Relaxed structures from a DFT study of N2 adsorbed on chlorinated monoclinic HfO2(-111), with 2.3 terminal Cl and 6.9 bridging Cl per nm²

They can include metastable forms and reference structures, such as a clean host or a free molecule. Learned potentials proposed many of the starting structures, and made any amorphous part.

A slab (Cl24Hf36N2O60), relaxed in r2SCAN+rVV10 with the first 42 atoms held:
122
Lattice="11.8704 0 0 -4.9449 11.0328 0 0 0 28" pbc="T T F"
Cl 4.511 2.11 5
Cl -1.092 5.788 5.001
Cl 5.171 9.465 5
Cl -0.351 2.509 5.469
Cl 5.913 6.187 5.468
Cl 0.31 9.863 5.469
Cl 7.944 3.608 5.684
Cl 2.34 7.286 5.684
Cl -3.265 10.963 5.684
Cl 7.888 0.628 5.99
Cl 2.283 4.305 5.99
Cl -3.322 7.982 5.99
O 10.39 0.469 7.192
Hf 9.594 2.335 7.177
O 4.785 4.146 7.191
Hf 3.989 6.012 7.177
O -0.821 7.824 7.192
Hf -1.616 9.69 7.177
Hf 3.752 2.41 7.281
Hf -1.853 6.087 7.281
Hf 4.412 9.765 7.281
O 4.139 0.48 7.472
O -1.466 4.158 7.473
O 4.799 7.835 7.473
Hf 6.124 0.074 7.667
Hf 0.519 3.752 7.667
Hf 6.784 7.429 7.666
O 1.78 2.051 7.759
O 8.045 5.729 7.76
O 2.44 9.406 7.759
Hf 0.452 0.42 7.875
Hf 6.717 4.098 7.874
Hf 1.112 7.775 7.874
O 5.896 2.092 8.122
O 0.29 5.77 8.122
O 6.556 9.447 8.122
O -0.585 2.196 8.509
O 5.681 5.873 8.509
O 0.076 9.551 8.509
O 8.383 2.891 8.671
O 2.777 6.569 8.671
O -2.828 10.246 8.671
O 3.76 2.921 9.389
O -1.846 6.599 9.389
O 4.42 10.276 9.388
O 6.624 0.19 9.748
O 1.019 3.868 9.748
O 7.284 7.545 9.747
O 0.229 0.289 9.986
O 6.495 3.967 9.985
O 0.889 7.644 9.986
Hf 5.438 2.032 10.284
Hf -0.167 5.71 10.284
Hf 6.098 9.387 10.283
O 4.192 0.409 10.45
O -1.413 4.087 10.451
O 4.851 7.764 10.451
Hf -0.273 2.315 10.623
Hf 5.992 5.993 10.622
Hf 0.387 9.67 10.623
Hf 8.528 3.477 10.666
Hf 2.922 7.154 10.667
Hf -2.683 10.832 10.667
O 9.672 1.691 10.829
O 4.067 5.369 10.829
O -1.538 9.047 10.829
Hf 8.429 0.061 10.981
Hf 2.824 3.739 10.982
Hf -2.781 7.417 10.981
O 1.755 1.819 11.296
O 8.02 5.497 11.295
O 2.414 9.175 11.296
O 7.239 1.909 11.516
O 1.633 5.585 11.517
O -3.972 9.264 11.516
O 4.496 2.842 11.884
O -1.108 6.521 11.884
O 5.157 10.198 11.883
O -0.122 2.905 12.642
O 6.142 6.583 12.642
O 0.536 10.26 12.643
O 8.845 3.587 12.75
O 3.238 7.262 12.751
O -2.365 10.941 12.751
O 7.976 0.001 13.144
O 2.37 3.677 13.146
O -3.235 7.356 13.146
Hf 1.547 1.676 13.412
Hf 7.813 5.356 13.412
Hf 2.206 9.033 13.412
O 0.206 0.058 13.505
O 6.473 3.737 13.505
O 0.867 7.412 13.508
Hf 7.732 2.023 13.569
Hf 2.126 5.699 13.572
Hf -3.48 9.378 13.57
O 9.716 1.623 13.808
O 4.111 5.299 13.809
O -1.495 8.978 13.81
Hf 4.501 3.368 13.991
Hf -1.106 7.047 13.992
Hf 5.159 10.724 13.991
O 3.463 1.628 14.118
Hf -1.354 3.444 14.136
O -2.142 5.307 14.115
Hf 4.911 7.12 14.136
O 4.123 8.983 14.112
Hf -0.693 10.798 14.14
Cl 5.988 1.469 15.259
Cl 0.38 5.145 15.267
Cl 6.642 8.821 15.264
Cl 0.312 2.167 15.606
Cl 6.578 5.844 15.606
Cl 0.976 9.524 15.606
Cl 8.591 3.26 15.81
Cl 2.986 6.937 15.811
Cl -2.633 10.611 15.804
Cl 3.782 3.664 16.289
Cl -1.822 7.344 16.288
Cl 4.439 11.02 16.285
N 4.475 0.643 18.185
N 3.993 0.896 19.132

A slab (Cl24Hf36N2O60), relaxed in r2SCAN+rVV10 with the first 42 atoms held:
122
Lattice="11.8704 0 0 -4.9449 11.0328 0 0 0 28" pbc="T T F"
Cl 4.511 2.11 5
Cl -1.092 5.788 5.001
Cl 5.171 9.465 5
Cl -0.351 2.509 5.469
Cl 5.913 6.187 5.468
Cl 0.31 9.863 5.469
Cl 7.944 3.608 5.684
Cl 2.34 7.286 5.684
Cl -3.265 10.963 5.684
Cl 7.888 0.628 5.99
Cl 2.283 4.305 5.99
Cl -3.322 7.982 5.99
O 10.39 0.469 7.192
Hf 9.594 2.335 7.177
O 4.785 4.146 7.191
Hf 3.989 6.012 7.177
O -0.821 7.824 7.192
Hf -1.616 9.69 7.177
Hf 3.752 2.41 7.281
Hf -1.853 6.087 7.281
Hf 4.412 9.765 7.281
O 4.139 0.48 7.472
O -1.466 4.158 7.473
O 4.799 7.835 7.473
Hf 6.124 0.074 7.667
Hf 0.519 3.752 7.667
Hf 6.784 7.429 7.666
O 1.78 2.051 7.759
O 8.045 5.729 7.76
O 2.44 9.406 7.759
Hf 0.452 0.42 7.875
Hf 6.717 4.098 7.874
Hf 1.112 7.775 7.874
O 5.896 2.092 8.122
O 0.29 5.77 8.122
O 6.556 9.447 8.122
O -0.585 2.196 8.509
O 5.681 5.873 8.509
O 0.076 9.551 8.509
O 8.383 2.891 8.671
O 2.777 6.569 8.671
O -2.828 10.246 8.671
O 3.76 2.921 9.389
O -1.846 6.599 9.389
O 4.42 10.276 9.388
O 6.624 0.19 9.748
O 1.019 3.868 9.748
O 7.284 7.545 9.747
O 0.229 0.289 9.986
O 6.495 3.967 9.985
O 0.89 7.644 9.986
Hf 5.438 2.032 10.284
Hf -0.167 5.71 10.284
Hf 6.098 9.387 10.283
O 4.192 0.409 10.45
O -1.413 4.087 10.451
O 4.851 7.764 10.451
Hf -0.273 2.315 10.623
Hf 5.993 5.993 10.622
Hf 0.387 9.671 10.623
Hf 8.528 3.478 10.666
Hf 2.922 7.154 10.667
Hf -2.683 10.832 10.667
O 9.672 1.692 10.829
O 4.067 5.369 10.829
O -1.538 9.047 10.829
Hf 8.429 0.061 10.981
Hf 2.824 3.739 10.982
Hf -2.781 7.417 10.981
O 1.755 1.819 11.296
O 8.02 5.498 11.295
O 2.414 9.175 11.296
O 7.239 1.909 11.515
O 1.633 5.585 11.518
O -3.972 9.264 11.516
O 4.497 2.842 11.884
O -1.108 6.521 11.884
O 5.157 10.198 11.883
O -0.122 2.905 12.642
O 6.142 6.583 12.642
O 0.536 10.26 12.643
O 8.846 3.587 12.75
O 3.239 7.262 12.751
O -2.365 10.941 12.751
O 7.976 0.001 13.144
O 2.371 3.677 13.146
O -3.235 7.356 13.146
Hf 1.547 1.677 13.413
Hf 7.813 5.356 13.412
Hf 2.206 9.033 13.413
O 0.206 0.058 13.506
O 6.473 3.738 13.505
O 0.868 7.413 13.509
Hf 7.732 2.023 13.569
Hf 2.127 5.699 13.572
Hf -3.479 9.378 13.571
O 9.717 1.623 13.808
O 4.111 5.299 13.809
O -1.494 8.978 13.81
Hf 4.501 3.368 13.991
Hf -1.105 7.047 13.992
Hf 5.159 10.725 13.991
O 3.463 1.628 14.118
Hf -1.353 3.444 14.137
O -2.141 5.307 14.115
Hf 4.911 7.121 14.136
O 4.123 8.984 14.113
Hf -0.693 10.798 14.141
Cl 5.988 1.469 15.259
Cl 0.38 5.145 15.268
Cl 6.643 8.822 15.265
Cl 0.312 2.167 15.607
Cl 6.578 5.844 15.606
Cl 0.976 9.525 15.606
Cl 8.591 3.26 15.811
Cl 2.986 6.937 15.811
Cl -2.632 10.611 15.805
Cl 3.782 3.665 16.288
Cl -1.822 7.344 16.288
Cl 4.439 11.02 16.286
N 4.512 0.672 18.186
N 4.116 0.988 19.154
